Relaxed structures from a DFT study of a Si dangling bond (backed by two Si and one Ge) near the interface of HfO2/SiO2 on Si0.75Ge0.25(001) strained to Si

They can include metastable forms and reference structures, such as a clean host or a free molecule. Learned potentials proposed many of the starting structures, and made any amorphous part.

A reaction's end (Ge22H4Hf33O130Si100), relaxed in r2SCAN:
289
Lattice="10.8885 0 0 0 10.8885 0 1.0626 -0.3853 38.1647" pbc="T T T"
O 2.843 2.757 0.072
O 8.312 8.126 0.122
Si 4.047 3.855 0.225
Si 9.475 9.263 0.205
Si 1.593 1.742 0.325
Si 1.996 7.049 0.295
Si 4.068 9.379 0.279
Si 7.204 6.973 0.403
Si 7.5 1.794 0.487
Si 9.139 3.562 0.485
Ge 2.823 0.047 1.538
Si 0.242 8.129 1.501
Si 8.51 0.042 1.635
Si 5.674 2.764 1.609
Si 3.066 5.496 1.638
Ge 5.586 8.171 1.628
Ge 8.301 5.38 1.733
Ge 0.065 2.745 1.762
Si 4.291 1.364 2.936
Ge 1.555 4.199 2.996
Si 9.806 6.778 2.961
Si 1.518 9.512 2.969
Ge 7.018 9.601 2.969
Si 6.914 4.08 3.134
Si 4.334 6.795 3.107
Si 9.765 1.282 3.172
Ge 8.4 8.147 4.348
Si 5.609 0.027 4.369
Ge 2.929 2.724 4.357
Si 8.343 2.7 4.425
Si 0.199 5.494 4.433
Si 2.91 8.187 4.365
Si 5.647 5.46 4.512
Si 0.255 10.831 4.467
Si 6.972 1.351 5.748
Si 1.585 1.353 5.802
Si 4.256 4.092 5.784
Si 9.732 4.081 5.777
Si 1.566 6.84 5.75
Si 7.039 6.817 5.822
Si 4.283 9.532 5.766
Si 9.739 9.507 5.774
Ge 8.349 -0.012 7.135
Ge 5.609 2.699 7.139
Si 2.964 0.026 7.163
Si 0.204 2.716 7.158
Ge 2.903 5.468 7.16
Si 8.406 5.456 7.167
Ge 11.071 8.134 7.164
Si 5.653 8.179 7.165
Si 9.729 1.353 8.525
Si 1.541 4.088 8.545
Ge 6.997 4.097 8.534
Si 4.315 6.801 8.547
Ge 1.569 9.551 8.541
Si 4.291 1.353 8.583
Si 9.725 6.785 8.589
Si 7.003 9.52 8.563
Si 5.686 0.014 9.937
Si 11.029 -0.018 9.907
Si 2.943 2.772 9.896
Si 5.628 5.437 9.94
Si 11.09 5.431 9.943
Si 8.361 8.162 9.934
Ge 8.35 2.679 9.951
Ge 2.965 8.163 9.957
Si 1.548 1.373 11.127
Si 9.697 4.096 11.28
Si 1.56 6.788 11.317
Si 6.988 6.798 11.269
Si 4.37 9.549 11.299
Si 6.995 1.325 11.406
Si 4.31 4.076 11.36
Si 9.688 9.525 11.351
Ge 2.965 0.111 12.523
Ge 11.059 2.647 12.537
Ge 8.325 5.45 12.691
Si 2.97 5.503 12.686
Ge 5.718 8.184 12.734
Si 11.085 8.15 12.673
Si 8.321 -0.057 12.806
Si 5.638 2.684 12.791
Ge 1.57 4.045 13.89
Si 1.618 9.583 13.868
Si 9.754 1.312 14.048
Si 4.319 1.243 14.145
Si 9.732 6.828 14.076
Si 4.261 6.876 14.136
Si 6.974 4.077 14.165
Ge 6.978 9.543 14.378
Si 3.441 8.874 15.121
Si 2.666 2.471 15.228
Si 10.917 5.192 15.225
Si 0.539 0.188 15.272
Si 8.709 2.954 15.327
Si 5.844 5.748 15.445
Si 8.236 7.844 15.605
Si 5.127 10.478 15.679
O 1.568 1.361 15.755
O 9.819 4.083 15.808
O 7.064 6.739 15.886
H 0.793 5.808 16.334
O 3.067 3.288 16.579
O 8.187 2.177 16.673
O 11.165 10.24 16.688
O 5.102 5.429 16.869
O 2.57 8.78 16.943
O 8.889 8.068 17.115
H 3.343 8.977 17.501
Si 1.176 9.435 17.745
O 6.488 3.576 18.028
Si 2.597 3.38 18.117
Si 7.855 2.717 18.16
O 1.071 3.974 18.236
O 10.028 5.899 18.167
Si 5.315 4.661 18.267
Si 9.754 7.481 18.354
O 11.201 8.239 18.368
O 9.227 3.456 18.665
O 2.679 1.908 18.763
O 3.83 4.221 18.789
Si 10.503 4.477 18.811
O 1.892 10.292 18.9
O 7.419 1.525 19.14
O 5.941 5.585 19.447
Si 2.048 0.805 19.733
O 8.994 7.739 19.791
O 11.44 1.332 20.086
O 6.655 10.081 20.157
Si 7.516 0.561 20.418
O 10.731 4.729 20.383
O 9.117 0.278 20.588
Si 6.383 5.202 20.96
O 2.917 0.58 21.063
Si 10.363 1.055 21.235
O 7.829 4.548 21.236
Si 9.197 8.001 21.384
Hf 5.999 8.814 21.495
O 5.282 4.171 21.596
O 6.385 6.675 21.665
O 10.376 8.961 21.721
O 7.072 1.214 21.821
O 3.244 5.763 21.822
Hf 9.715 4.477 21.99
O 4.138 8.238 22.019
O 10.005 2.431 22.086
O 9.326 6.592 22.241
O 7.865 8.584 22.222
O 2.854 3.145 22.337
O 1.544 7.704 22.308
Si 3.886 4.374 22.354
O 11.009 0.286 22.509
Si 3.009 7.194 22.525
O 5.371 10.295 22.749
Hf 3.15 1.04 22.978
O 11.29 4.823 23.307
Hf 0.683 9.239 23.283
Hf 7.582 6.644 23.49
O 2.572 9.958 23.457
Hf 6.571 0.857 23.71
O 4.903 1.976 23.761
O 1.578 1.817 23.895
O 3.834 4.616 24.01
O 6.466 5.02 23.975
Hf 10.423 1.543 24.136
O 8.855 4.87 24.109
O 8.398 1.983 24.18
O 3.344 7.221 24.2
O 5.875 7.629 24.187
Hf 1.841 3.834 24.334
Hf 4.428 9.202 24.295
O 11.456 7.831 24.816
Hf 10.425 6.035 24.895
O 8.725 7.456 24.948
O 10.629 10.6 24.899
Hf 5.037 5.934 25.14
O 6.213 10.15 25.059
O 3.709 0.345 25.215
Hf 7.496 3.614 25.171
O 10.994 3.084 25.421
O 1.377 5.486 25.627
O 6.575 1.674 25.721
Hf 4.541 2.207 25.9
O 2.712 3.013 26.057
O 5.583 4.02 26.083
Hf 2.15 7.32 26.169
O 3.711 8.777 26.194
O 6.694 6.274 26.479
O 3.755 6.029 26.663
O 8.594 9.769 26.686
O 9.786 5.996 26.769
Hf 6.808 -0.248 26.926
Hf 8.292 7.587 26.945
O 1.448 0.776 27.005
O 1.273 9.118 27.028
Hf 10.513 10.418 26.952
O 7.991 3.758 27.063
Hf 3.01 10.475 27.069
O 9.916 1.453 27.185
Hf 0.932 2.715 27.318
O 4.687 0.877 27.515
O 6.488 8.809 27.717
Hf 6.503 4.913 28.047
O 1.94 6.903 28.229
O 9.965 7.944 28.182
O 7.264 1.128 28.356
O 10.384 3.912 28.359
Hf 8.871 2.493 28.536
O 2.237 3.788 28.475
O 4.902 3.651 28.593
Hf 3.369 5.47 28.648
O 8.015 6.171 28.704
Hf 9.947 5.851 28.912
O 5.217 6.378 29.004
O 2.761 9.722 29.027
O 10.613 10.333 29.033
Hf 0.825 8.508 29.139
Hf 5.595 1.875 29.366
O 0.918 1.864 29.501
Hf 5.758 8.318 29.548
O 7.293 3.468 29.559
O 5.407 10.476 29.818
O 3.724 1.502 30.051
O 11.064 6.93 30.27
O 9.274 1.88 30.429
Hf 2.351 2.963 30.356
O 2.904 5.104 30.534
O 7.374 8.19 30.525
Hf 10.894 0.486 30.744
Hf 3.605 10.357 30.679
O 9.529 4.665 30.89
O 4.393 8.461 31.042
O 0.906 9.355 31.046
O 5.842 2.503 31.393
Hf 7.922 3.239 31.553
O 1.94 0.85 31.754
O 1.045 3.683 31.803
Si 10.566 4.498 32.109
Si 7.701 8.395 32.094
O 3.491 3.371 32.227
O 7.063 4.925 32.222
Hf 11.154 7.862 32.303
O 9.871 0.088 32.43
O 2.382 7.205 32.414
O 9.162 7.834 32.359
O 7.452 9.944 32.458
Hf 2.504 5.177 32.614
Si 4.823 2.594 32.67
O 7.794 1.697 32.778
O 11.224 5.806 32.778
O 6.488 7.584 32.91
O 3.203 9.829 32.853
O 4.255 1.106 33.031
Si 8.396 0.237 33.073
Si 2.74 0.468 33.143
O 4.712 5.935 33.09
Hf 4.042 7.942 33.119
O 9.742 3.576 33.203
Si 6.362 5.93 33.241
O 5.432 3.312 34.001
O 11.186 8.714 34.091
O 1.914 0.771 34.458
O 2.429 5.176 34.573
O 8.249 0.05 34.694
O 7.173 5.827 34.653
Si 9.965 3.421 34.868
O 3.403 7.589 34.971
O 11.494 2.874 35.2
O 8.774 2.491 35.403
O 9.626 4.901 35.406
O 9.246 7.456 35.39
O 3.476 2.533 35.472
Si 5.103 2.786 35.529
Si 10.745 8.124 35.521
Si 1.943 1.953 35.581
Si 8.477 6.047 35.61
Si 2.426 6.425 35.598
Si 7.792 1.224 35.707
O 6.18 1.55 35.656
O 11.807 6.956 35.871
O 5.439 3.777 36.781
O 10.809 9.195 36.77
O 1.848 1.26 37.04
O 2.833 5.847 37.065
O 7.864 5.965 37.111
O 8.116 0.757 37.208
H 5.783 9.566 37.236
H 10.695 3.612 37.329
O 4.016 7.896 37.967

A reaction's end (Ge22H4Hf33O130Si100), relaxed in r2SCAN:
289
Lattice="10.8885 0 0 0 10.8885 0 1.0626 -0.3853 38.1647" pbc="T T T"
O 2.841 2.768 0.081
O 8.31 8.138 0.129
Si 4.048 3.865 0.225
Si 9.476 9.273 0.202
Si 1.593 1.752 0.329
Si 1.998 7.06 0.295
Si 4.068 9.392 0.281
Si 7.204 6.983 0.403
Si 7.502 1.805 0.488
Si 9.142 3.574 0.487
Ge 2.825 0.059 1.542
Si 0.243 8.14 1.501
Si 8.514 0.054 1.636
Si 5.676 2.776 1.609
Si 3.069 5.509 1.639
Ge 5.587 8.183 1.631
Ge 8.302 5.392 1.735
Ge 0.065 2.757 1.766
Si 4.293 1.378 2.939
Ge 1.556 4.213 2.997
Si 9.807 6.792 2.963
Si 1.518 9.524 2.971
Ge 7.018 9.616 2.97
Si 6.914 4.093 3.135
Si 4.334 6.809 3.111
Si 9.765 1.296 3.176
Ge 8.4 8.162 4.348
Si 5.611 0.044 4.374
Ge 2.93 2.739 4.358
Si 8.344 2.715 4.428
Si 0.2 5.51 4.435
Si 2.909 8.202 4.37
Si 0.256 -0.043 4.47
Si 5.649 5.475 4.514
Si 1.586 1.37 5.804
Si 6.973 1.37 5.755
Si 4.256 4.107 5.786
Si 9.732 4.098 5.78
Si 7.039 6.833 5.824
Si 1.564 6.856 5.757
Si 9.739 9.522 5.776
Si 4.283 9.551 5.769
Ge 8.353 0.005 7.138
Ge 5.609 2.72 7.146
Si 2.964 0.044 7.166
Si 0.207 2.734 7.16
Ge 2.903 5.483 7.163
Si 8.407 5.475 7.172
Ge 11.067 8.15 7.171
Si 5.654 8.197 7.166
Si 9.733 1.372 8.527
Si 1.54 4.106 8.55
Ge 6.996 4.122 8.542
Si 4.314 6.822 8.546
Ge 1.567 9.569 8.543
Si 4.29 1.373 8.588
Si 9.721 6.801 8.601
Si 7.006 9.537 8.563
Si 5.687 0.029 9.935
Si 11.033 0.004 9.912
Si 2.945 2.794 9.903
Si 5.629 5.47 9.947
Si 8.357 8.185 9.945
Ge 8.355 2.701 9.951
Si 11.092 5.448 9.951
Ge 2.958 8.176 9.957
Si 1.549 1.397 11.136
Si 9.698 4.114 11.288
Si 1.558 6.806 11.329
Si 6.981 6.83 11.292
Si 4.369 9.562 11.291
Si 6.997 1.343 11.399
Si 4.306 4.113 11.36
Si 9.692 9.544 11.355
Ge 2.953 0.106 12.512
Ge 11.052 2.659 12.551
Si 2.972 5.532 12.707
Ge 8.329 5.474 12.698
Si 11.091 8.179 12.684
Si 8.332 -0.024 12.802
Si 5.656 2.73 12.766
Ge 5.677 8.189 12.752
Ge 1.558 4.071 13.892
Si 1.64 9.594 13.88
Si 4.282 1.328 14.082
Si 9.763 1.318 14.072
Si 9.739 6.848 14.083
Si 6.979 4.1 14.167
Si 4.231 6.908 14.191
Ge 7.029 9.521 14.355
Si 2.635 2.499 15.238
Si 10.914 5.211 15.24
Si 0.539 0.173 15.305
Si 8.707 2.966 15.329
Si 3.25 8.764 15.359
Si 5.047 10.413 15.407
Si 5.833 5.754 15.454
Si 8.247 7.83 15.632
O 1.563 1.372 15.749
O 9.812 4.1 15.808
O 7.057 6.747 15.894
H 0.793 5.824 16.345
O 3.063 3.299 16.584
O 8.17 2.19 16.666
O 11.179 10.239 16.711
H 5.284 -0.047 16.816
O 2.464 8.641 16.829
O 5.109 5.405 16.874
O 8.893 8.069 17.129
Si 1.266 9.356 17.684
Si 2.59 3.374 18.128
O 6.47 3.546 18.052
Si 7.854 2.711 18.165
O 1.064 3.968 18.237
O 10.027 5.901 18.166
Si 5.309 4.649 18.28
Si 9.78 7.491 18.367
O 11.211 8.243 18.387
O 9.222 3.459 18.659
O 2.68 1.896 18.75
O 3.822 4.215 18.799
Si 10.499 4.481 18.813
O 1.954 10.259 18.839
O 7.445 1.494 19.124
O 5.944 5.574 19.451
Si 2.059 0.749 19.687
O 8.997 7.731 19.797
O 11.445 1.27 20.05
O 6.659 10.065 20.142
Si 7.524 0.541 20.413
O 10.725 4.726 20.384
O 9.119 0.249 20.603
O 2.919 0.561 21.037
Si 6.382 5.182 20.963
Si 10.383 1.025 21.217
O 7.826 4.524 21.235
Si 9.19 7.984 21.391
Hf 5.993 8.792 21.472
O 5.279 4.149 21.592
O 6.378 6.654 21.671
O 10.361 8.946 21.749
O 7.065 1.208 21.804
O 3.245 5.748 21.822
Hf 9.711 4.456 21.99
O 4.142 8.221 22.042
O 10.023 2.409 22.061
O 9.316 6.573 22.243
O 7.85 8.565 22.218
O 2.847 3.131 22.324
Si 3.883 4.355 22.349
O 1.543 7.687 22.311
O 11.038 0.272 22.497
Si 3.007 7.175 22.529
O 5.385 10.269 22.735
Hf 3.141 1.023 22.946
O 11.286 4.805 23.306
Hf 0.687 9.225 23.286
O 2.579 9.945 23.45
Hf 7.575 6.628 23.494
Hf 6.572 0.841 23.693
O 4.896 1.948 23.742
O 1.585 1.804 23.893
O 3.834 4.59 24.007
O 6.463 4.998 23.977
Hf 10.429 1.53 24.118
O 8.853 4.854 24.11
O 8.402 1.971 24.165
O 3.339 7.196 24.205
O 5.873 7.605 24.201
Hf 1.84 3.818 24.332
Hf 4.432 9.184 24.286
O 11.455 7.818 24.82
Hf 10.423 6.022 24.892
O 8.724 7.442 24.947
O 10.63 10.592 24.893
O 6.214 10.137 25.05
Hf 5.032 5.912 25.142
O 3.71 0.325 25.217
Hf 7.496 3.596 25.171
O 10.993 3.063 25.417
O 1.373 5.469 25.626
O 6.574 1.661 25.704
Hf 4.535 2.187 25.879
O 2.71 3 26.057
O 5.581 4 26.088
Hf 2.149 7.306 26.168
O 3.709 8.761 26.188
O 6.693 6.26 26.481
O 3.752 6.012 26.666
O 8.596 9.758 26.681
O 9.783 5.983 26.767
Hf 6.812 -0.257 26.914
Hf 8.291 7.574 26.942
Hf 10.515 10.408 26.947
O 1.449 0.764 27.008
O 1.274 9.108 27.027
O 7.989 3.745 27.063
Hf 3.013 10.462 27.063
O 9.917 1.441 27.19
Hf 0.932 2.703 27.314
O 4.684 0.878 27.51
O 6.487 8.804 27.715
Hf 6.503 4.903 28.049
O 1.937 6.891 28.229
O 9.966 7.933 28.179
O 7.259 1.121 28.348
O 10.383 3.901 28.359
Hf 8.87 2.483 28.534
O 2.234 3.778 28.477
O 4.897 3.656 28.611
Hf 3.371 5.459 28.65
O 8.016 6.16 28.706
Hf 9.948 5.842 28.908
O 5.217 6.376 29.005
O 2.763 9.708 29.025
O 10.612 10.322 29.032
Hf 0.826 8.499 29.135
Hf 5.59 1.868 29.36
O 0.916 1.855 29.505
Hf 5.758 8.315 29.546
O 7.291 3.457 29.56
O 5.402 10.472 29.817
O 3.721 1.494 30.053
O 11.061 6.924 30.272
O 9.27 1.868 30.43
Hf 2.349 2.956 30.357
O 2.897 5.1 30.537
O 7.374 8.192 30.524
Hf 10.892 0.477 30.742
Hf 3.599 10.349 30.677
O 9.529 4.654 30.891
O 4.394 8.457 31.045
O 0.911 9.349 31.044
O 5.843 2.492 31.394
Hf 7.92 3.231 31.55
O 1.939 0.844 31.758
O 1.046 3.675 31.808
Si 10.567 4.491 32.111
Si 7.701 8.391 32.093
O 3.493 3.367 32.227
O 7.064 4.916 32.225
Hf 11.154 7.856 32.298
O 9.872 0.08 32.433
O 2.383 7.199 32.416
O 9.162 7.83 32.36
O 7.452 9.939 32.465
Hf 2.503 5.171 32.615
Si 4.824 2.588 32.669
O 7.796 1.693 32.784
O 11.224 5.8 32.778
O 6.489 7.578 32.909
O 3.203 9.824 32.856
O 4.254 1.104 33.04
Si 8.398 0.233 33.076
Si 2.74 0.463 33.146
O 4.713 5.93 33.093
Hf 4.044 7.938 33.116
O 9.743 3.573 33.208
Si 6.363 5.925 33.241
O 5.432 3.308 34.002
O 11.188 8.71 34.089
O 1.915 0.769 34.463
O 2.428 5.176 34.577
O 8.252 0.049 34.7
O 7.174 5.825 34.654
Si 9.966 3.421 34.87
O 3.405 7.589 34.973
O 11.494 2.873 35.206
O 8.775 2.493 35.411
O 9.627 4.901 35.412
O 9.248 7.457 35.394
O 3.476 2.533 35.479
Si 5.104 2.786 35.529
Si 10.748 8.125 35.519
Si 1.944 1.952 35.582
Si 8.478 6.047 35.611
Si 2.427 6.428 35.598
Si 7.793 1.225 35.709
O 6.181 1.552 35.663
O 11.808 6.959 35.879
O 5.439 3.781 36.781
O 10.809 9.199 36.769
O 1.849 1.264 37.046
O 2.837 5.855 37.068
O 7.865 5.972 37.113
O 8.116 0.761 37.214
H 5.784 9.58 37.24
H 10.703 3.626 37.334
O 4.016 7.909 37.97

A reaction's end (Ge22H4Hf33O130Si100), relaxed in r2SCAN:
289
Lattice="10.8885 0 0 0 10.8885 0 1.0626 -0.3853 38.1647" pbc="T T T"
O 2.841 2.766 0.073
O 8.311 8.134 0.123
Si 4.047 3.863 0.226
Si 9.475 9.271 0.205
Si 1.593 1.75 0.329
Si 1.997 7.059 0.298
Si 4.068 9.389 0.282
Si 7.205 6.981 0.404
Si 7.501 1.803 0.491
Si 9.14 3.572 0.488
Ge 2.825 0.057 1.542
Si 0.242 8.139 1.504
Si 8.512 0.051 1.638
Si 5.674 2.774 1.611
Si 3.068 5.506 1.641
Ge 5.587 8.181 1.63
Ge 8.302 5.39 1.736
Ge 0.066 2.755 1.765
Si 4.291 1.375 2.94
Ge 1.555 4.211 3
Si 9.806 6.79 2.965
Si 1.518 9.523 2.973
Ge 7.018 9.612 2.972
Si 6.914 4.091 3.137
Si 4.334 6.807 3.112
Si 9.764 1.294 3.176
Si 5.61 0.04 4.373
Ge 2.93 2.736 4.36
Si 8.343 2.713 4.43
Si 0.2 5.507 4.438
Si 2.911 8.201 4.371
Ge 8.401 8.16 4.351
Si 0.256 -0.044 4.472
Si 5.649 5.473 4.516
Si 1.586 1.369 5.807
Si 6.971 1.365 5.754
Si 4.256 4.106 5.787
Si 9.731 4.095 5.783
Si 7.04 6.83 5.827
Si 1.565 6.854 5.757
Si 4.284 9.549 5.772
Si 9.739 9.52 5.777
Ge 8.351 0.002 7.139
Ge 5.608 2.715 7.145
Si 2.964 0.044 7.17
Si 0.205 2.733 7.164
Ge 2.904 5.484 7.164
Si 8.407 5.472 7.176
Ge 11.07 8.149 7.172
Si 5.656 8.194 7.17
Si 9.731 1.367 8.529
Ge 6.993 4.116 8.541
Ge 1.57 9.568 8.547
Si 4.288 1.375 8.592
Si 1.54 4.109 8.551
Si 4.314 6.82 8.55
Si 9.724 6.8 8.601
Si 7.008 9.534 8.569
Si 5.684 0.027 9.936
Si 11.031 -0.001 9.915
Si 2.939 2.798 9.908
Si 5.626 5.46 9.947
Si 8.363 8.179 9.95
Ge 8.35 2.695 9.95
Si 11.099 5.456 9.956
Ge 2.965 8.18 9.962
Si 1.552 1.387 11.135
Si 9.699 4.112 11.278
Si 1.566 6.813 11.34
Si 6.974 6.827 11.285
Si 4.37 9.567 11.299
Si 6.995 1.34 11.401
Si 4.295 4.119 11.373
Si 9.704 9.533 11.366
Ge 2.968 0.123 12.524
Ge 11.064 2.671 12.541
Ge 8.338 5.481 12.685
Si 2.982 5.56 12.731
Si 11.119 8.188 12.711
Si 8.312 -0.056 12.796
Si 5.617 2.697 12.766
Ge 5.693 8.201 12.752
Ge 1.572 4.069 13.899
Si 1.688 9.604 13.908
Si 9.774 1.282 14.036
Si 4.326 1.256 14.132
Si 6.925 4.121 14.126
Si 9.739 6.85 14.088
Si 4.23 6.979 14.21
Ge 6.967 9.561 14.375
Si 2.672 2.484 15.219
Si 8.703 2.997 15.169
Si 10.897 5.19 15.233
Si 0.562 0.18 15.308
Si 5.825 5.798 15.44
Si 3.364 8.899 15.414
Si 8.237 7.863 15.61
Si 5.176 10.569 15.711
O 1.555 1.403 15.752
O 9.772 4.061 15.804
O 7.079 6.741 15.893
H 7.426 1.423 16.44
H 0.748 5.775 16.368
O 3.088 3.296 16.573
O 8.092 2.117 16.665
O 11.184 10.266 16.725
O 2.488 8.684 16.839
O 5.104 5.433 16.866
O 8.896 8.086 17.116
Si 1.279 9.372 17.684
O 6.477 3.584 18.019
Si 2.601 3.371 18.106
Si 7.83 2.765 18.245
O 1.076 3.978 18.217
O 10.021 5.912 18.172
Si 5.292 4.685 18.266
Si 9.782 7.511 18.349
O 11.221 8.246 18.372
O 9.247 3.452 18.548
O 2.68 1.906 18.755
O 3.824 4.221 18.792
Si 10.521 4.495 18.786
O 1.931 10.267 18.869
O 7.432 1.527 19.151
O 5.942 5.578 19.449
Si 2.06 0.762 19.694
O 9 7.749 19.785
O 0.563 1.303 20.067
O 6.666 10.078 20.146
Si 7.527 0.543 20.437
O 10.698 4.677 20.367
O 9.126 0.27 20.588
O 2.923 0.575 21.044
Si 6.382 5.181 20.961
Si 10.387 1.037 21.225
O 7.825 4.501 21.192
Si 9.185 7.986 21.38
Hf 5.989 8.794 21.465
O 5.278 4.15 21.591
O 6.386 6.649 21.669
O 7.075 1.216 21.819
O 3.245 5.75 21.819
O 10.352 8.945 21.758
Hf 9.703 4.457 21.995
O 4.142 8.221 22.037
O 10.014 2.412 22.076
O 9.3 6.567 22.222
O 7.845 8.567 22.212
O 2.845 3.135 22.329
Si 3.883 4.359 22.35
O 1.542 7.689 22.308
O 11.031 0.273 22.502
Si 3.006 7.178 22.527
O 5.395 10.265 22.736
Hf 3.14 1.028 22.953
O 11.285 4.81 23.299
Hf 0.686 9.225 23.288
O 2.579 9.946 23.449
Hf 7.574 6.639 23.499
Hf 6.571 0.839 23.709
O 4.898 1.949 23.747
O 1.578 1.806 23.893
O 3.834 4.596 24.006
O 6.465 5.004 23.971
Hf 10.425 1.529 24.13
O 8.852 4.857 24.104
O 8.399 1.971 24.174
O 3.34 7.2 24.202
O 5.872 7.61 24.201
Hf 1.838 3.821 24.33
Hf 4.43 9.186 24.286
O 11.457 7.816 24.82
Hf 10.424 6.021 24.897
O 8.73 7.446 24.948
O 10.629 10.588 24.896
Hf 5.033 5.914 25.141
O 6.21 10.137 25.058
O 3.707 0.328 25.216
Hf 7.493 3.599 25.172
O 10.991 3.07 25.417
O 1.375 5.47 25.624
O 6.572 1.661 25.711
Hf 4.533 2.188 25.887
O 2.709 3.002 26.054
O 5.58 4.002 26.081
Hf 2.151 7.307 26.17
O 3.709 8.763 26.188
O 6.698 6.257 26.476
O 3.754 6.014 26.665
O 8.593 9.759 26.684
O 9.783 5.982 26.769
Hf 6.807 -0.26 26.925
Hf 8.292 7.576 26.946
O 1.448 0.765 27.005
O 1.273 9.108 27.027
Hf 10.513 10.407 26.952
O 7.99 3.745 27.062
Hf 3.01 10.461 27.065
O 9.916 1.442 27.186
Hf 0.932 2.704 27.317
O 4.684 0.873 27.511
O 6.488 8.797 27.716
Hf 6.504 4.904 28.049
O 1.939 6.892 28.228
O 9.966 7.934 28.178
O 7.261 1.12 28.351
O 10.383 3.901 28.358
Hf 8.871 2.482 28.536
O 2.237 3.776 28.475
O 4.901 3.65 28.601
Hf 3.371 5.458 28.651
O 8.015 6.162 28.705
Hf 9.948 5.841 28.913
O 5.218 6.371 29.004
O 2.762 9.71 29.026
O 10.612 10.322 29.032
Hf 0.826 8.499 29.138
Hf 5.593 1.868 29.364
O 0.917 1.855 29.501
Hf 5.758 8.311 29.549
O 7.294 3.459 29.558
O 5.405 10.469 29.814
O 3.723 1.494 30.05
O 11.063 6.923 30.27
O 9.272 1.869 30.429
Hf 2.349 2.955 30.358
O 2.9 5.097 30.536
O 7.375 8.188 30.525
Hf 10.893 0.477 30.744
Hf 3.603 10.349 30.678
O 9.53 4.657 30.889
O 4.394 8.455 31.043
O 0.908 9.348 31.045
O 5.842 2.496 31.392
Hf 7.921 3.232 31.553
O 1.94 0.844 31.754
O 1.045 3.675 31.806
Si 10.567 4.491 32.11
Si 7.702 8.389 32.095
O 3.492 3.365 32.227
O 7.064 4.918 32.223
Hf 11.156 7.856 32.304
O 9.872 0.082 32.432
O 2.384 7.198 32.415
O 9.163 7.827 32.359
O 7.454 9.938 32.463
Hf 2.504 5.17 32.617
Si 4.824 2.588 32.67
O 7.794 1.691 32.779
O 11.225 5.8 32.778
O 6.489 7.578 32.909
O 3.202 9.824 32.852
O 4.255 1.101 33.032
Si 8.397 0.232 33.077
Si 2.74 0.463 33.144
O 4.713 5.929 33.092
Hf 4.043 7.937 33.12
O 9.74 3.573 33.204
Si 6.363 5.924 33.242
O 5.433 3.308 34.001
O 11.186 8.711 34.09
O 1.915 0.768 34.46
O 2.429 5.176 34.576
O 8.25 0.049 34.699
O 7.174 5.824 34.654
Si 9.965 3.42 34.87
O 3.404 7.588 34.972
O 11.494 2.872 35.199
O 8.773 2.491 35.404
O 9.627 4.901 35.407
O 9.247 7.456 35.39
O 3.476 2.532 35.471
Si 5.103 2.785 35.53
Si 10.746 8.125 35.522
Si 1.944 1.951 35.582
Si 8.478 6.047 35.612
Si 2.426 6.426 35.601
Si 7.792 1.224 35.711
O 6.18 1.55 35.659
O 11.807 6.957 35.873
O 5.439 3.78 36.78
O 10.809 9.198 36.769
O 1.849 1.263 37.043
O 2.835 5.854 37.069
O 7.866 5.969 37.113
O 8.117 0.761 37.213
H 5.782 9.577 37.238
H 10.697 3.619 37.331
O 4.016 7.905 37.967
